Relaxed structures: Pmmn Cu3Ge(100) on P42/mnm ZnSb2O6(101)

2 cells of Cu3Ge(100) on 1 of ZnSb2O6(101), with [001] along [010]; the film is strained by +3.3% and −0.3% in the plane and −1.1% along its normal. The learned potential PET-MAD placed the film on the substrate, for up to three pairs of terminations. DFT then relaxed up to 6 Å on each side of the interface, with the rest of the substrate held and the rest of the film rigid, and the same atoms of each slab alone.

The interface (36 Cu, 12 Ge, 60 O, 20 Sb and 10 Zn atoms), relaxed in r2SCAN+rVV10:
138
Lattice="4.6675 0 0 0 10.4047 0 0 0 46.08" pbc="T T F"
O 4.125 0.26 6.709
O 1.108 3.724 6.869
Zn 0.16 2.076 7.113
O 3.808 7.934 8.06
O 3.279 2.698 8.279
Sb 2.13 4.41 8.32
O 1.391 6.194 8.326
Sb 4.586 9.723 8.284
O 1.143 0.91 8.457
O 3.724 5.131 9.303
Sb 4.66 6.895 9.532
O 0.959 8.677 9.65
O 3.366 10.377 9.641
Sb 2.384 1.681 9.741
O 1.4 3.418 9.844
O 3.275 7.452 10.903
O 3.745 2.321 10.993
Zn 2.319 9.288 11.048
Zn 4.654 4.18 11.072
O 0.921 5.992 11.094
O 1.42 0.755 11.197
O 3.21 4.779 12.329
Sb 0 1.361 12.435
Sb 2.334 6.563 12.435
O 3.774 9.972 12.352
O 0.93 3.102 12.602
O 1.404 8.304 12.602
O 3.264 2.036 13.667
O 3.737 7.238 13.667
Sb 2.334 3.777 13.834
Sb 0 8.979 13.834
O 0.885 0.365 13.925
O 1.449 5.567 13.925
O 3.737 4.361 15.111
O 3.264 9.564 15.111
Zn 2.334 1.015 15.22
Zn 0 6.217 15.22
O 1.404 2.87 15.33
O 0.93 8.073 15.33
O 3.783 1.665 16.516
O 3.218 6.867 16.516
Sb 0 3.455 16.607
Sb 2.334 8.657 16.607
O 0.93 5.196 16.774
O 1.404 10.398 16.774
O 3.264 4.13 17.839
O 3.737 9.332 17.839
Sb 0 0.668 18.006
Sb 2.334 5.871 18.006
O 0.885 2.458 18.097
O 1.449 7.661 18.097
O 3.264 1.253 19.283
O 3.737 6.455 19.283
Zn 2.334 3.109 19.392
Zn 0 8.311 19.392
O 1.404 4.964 19.501
O 0.93 10.166 19.501
O 3.783 3.759 20.687
O 3.218 8.961 20.687
Sb 2.334 0.346 20.778
Sb 0 5.549 20.778
O 1.404 2.087 20.945
O 0.93 7.29 20.945
O 3.737 1.021 22.01
O 3.264 6.224 22.01
Sb 4.664 2.763 22.173
Sb 2.333 7.972 22.16
O 0.89 4.555 22.256
O 1.442 9.748 22.267
O 3.747 8.564 23.43
O 3.3 3.355 23.5
Zn 2.389 5.181 23.547
Zn 4.653 0.035 23.606
O 0.952 1.825 23.615
O 1.415 7.036 23.652
O 3.207 0.689 24.906
Sb 0.046 7.691 24.899
Sb 2.277 2.426 24.951
O 1.272 4.15 24.958
O 3.633 5.91 25.097
O 1.006 9.407 25.118
O 3.42 8.422 26.192
O 3.432 3.216 26.324
O 1.229 1.546 26.412
Sb 0.106 4.709 26.414
O 0.858 6.722 26.377
Sb 2.294 10.127 26.469
Zn 2.649 6.824 26.85
O 1.504 8.888 27.974
O 2.683 5.304 28.094
Cu 0.921 2.047 28.426
Cu 3.201 3.228 28.464
Ge 3.305 0.9 28.91
Cu 0.972 4.496 29.041
Cu 0.708 7.464 29.129
Cu 3.077 8.785 29.273
Cu 0.694 10.105 29.296
Ge 3.313 6.366 29.47
Cu 2.163 2.346 30.678
Ge 4.576 3.436 30.933
Cu 0.237 5.903 31.127
Cu 4.629 0.968 31.227
Cu 2.479 4.838 31.224
Cu 2.312 10.211 31.199
Cu 2.153 7.489 31.26
Ge 4.62 8.764 31.266
Cu 0.913 2.287 33.108
Ge 3.083 0.962 33.238
Cu 3.187 3.496 33.187
Cu 0.841 4.792 33.227
Cu 3.094 8.758 33.237
Cu 0.803 10.041 33.247
Ge 3.099 6.136 33.251
Cu 0.74 7.399 33.254
Cu 4.64 0.926 35.284
Cu 2.308 2.217 35.285
Ge 0.022 3.526 35.251
Cu 2.31 4.834 35.286
Cu 4.64 6.128 35.284
Cu 2.308 7.419 35.285
Ge 0.022 8.728 35.251
Cu 2.31 10.037 35.286
Ge 3.076 0.926 37.342
Cu 0.783 2.257 37.31
Cu 3.179 3.526 37.296
Cu 0.778 4.801 37.31
Ge 3.076 6.128 37.342
Cu 0.783 7.46 37.31
Cu 3.179 8.729 37.296
Cu 0.778 10.003 37.31
Cu 4.648 0.929 39.344
Cu 2.302 2.246 39.323
Cu 2.302 4.809 39.32
Cu 4.648 6.131 39.344
Cu 2.302 7.448 39.323
Cu 2.302 10.011 39.32
Ge 0.001 3.529 39.486
Ge 0.001 8.731 39.486

The strained slab of Pmmn Cu3Ge(100) alone (36 Cu and 12 Ge atoms), relaxed in r2SCAN+rVV10:
48
Lattice="4.6675 0 0 0 10.4047 0 0 0 24" pbc="T T F"
Ge 3.107 0.941 6.731
Ge 3.107 6.143 6.731
Cu 0.81 2.237 6.895
Cu 3.111 3.542 6.869
Cu 0.811 4.846 6.895
Cu 0.81 7.439 6.895
Cu 3.111 8.744 6.869
Cu 0.811 10.049 6.895
Cu 4.626 0.94 8.922
Cu 2.327 2.206 8.924
Ge 0 3.541 8.882
Cu 2.327 4.877 8.924
Cu 4.626 6.142 8.922
Cu 2.327 7.409 8.924
Ge 0 8.744 8.882
Cu 2.327 10.079 8.924
Ge 3.105 0.94 11.003
Cu 0.811 2.251 10.956
Cu 3.131 3.541 10.968
Cu 0.812 4.831 10.957
Ge 3.105 6.142 11.003
Cu 0.811 7.453 10.956
Cu 3.131 8.743 10.968
Cu 0.812 10.033 10.957
Cu 4.64 0.94 13.029
Cu 2.309 2.231 13.03
Ge 0.022 3.54 12.997
Cu 2.31 4.849 13.032
Cu 4.64 6.143 13.029
Cu 2.309 7.433 13.03
Ge 0.022 8.742 12.997
Cu 2.31 10.051 13.032
Cu 3.179 3.54 15.042
Cu 3.179 8.743 15.042
Ge 3.076 0.94 15.087
Cu 0.783 2.271 15.055
Cu 0.779 4.815 15.056
Ge 3.076 6.143 15.087
Cu 0.783 7.474 15.055
Cu 0.779 10.017 15.056
Cu 4.648 0.943 17.09
Cu 2.303 2.26 17.069
Cu 2.302 4.823 17.066
Cu 4.648 6.145 17.09
Cu 2.303 7.462 17.069
Cu 2.302 10.025 17.066
Ge 0.001 3.543 17.232
Ge 0.001 8.745 17.232
